Relaxed crystal structures

Cu2InAlO4 (P-3m1), relaxed in r2SCAN:
{"group": "P-3m1", "cell": {"a": 3.065, "c": 11.545}, "sites": [["Cu", "2d", "1/3", "2/3", 0.2616], ["In", "1a", 0, 0, 0], ["Al", "1b", 0, 0, 0.5], ["O", "2d", "1/3", "2/3", 0.1021], ["O", "2d", "1/3", "2/3", 0.4218]]}
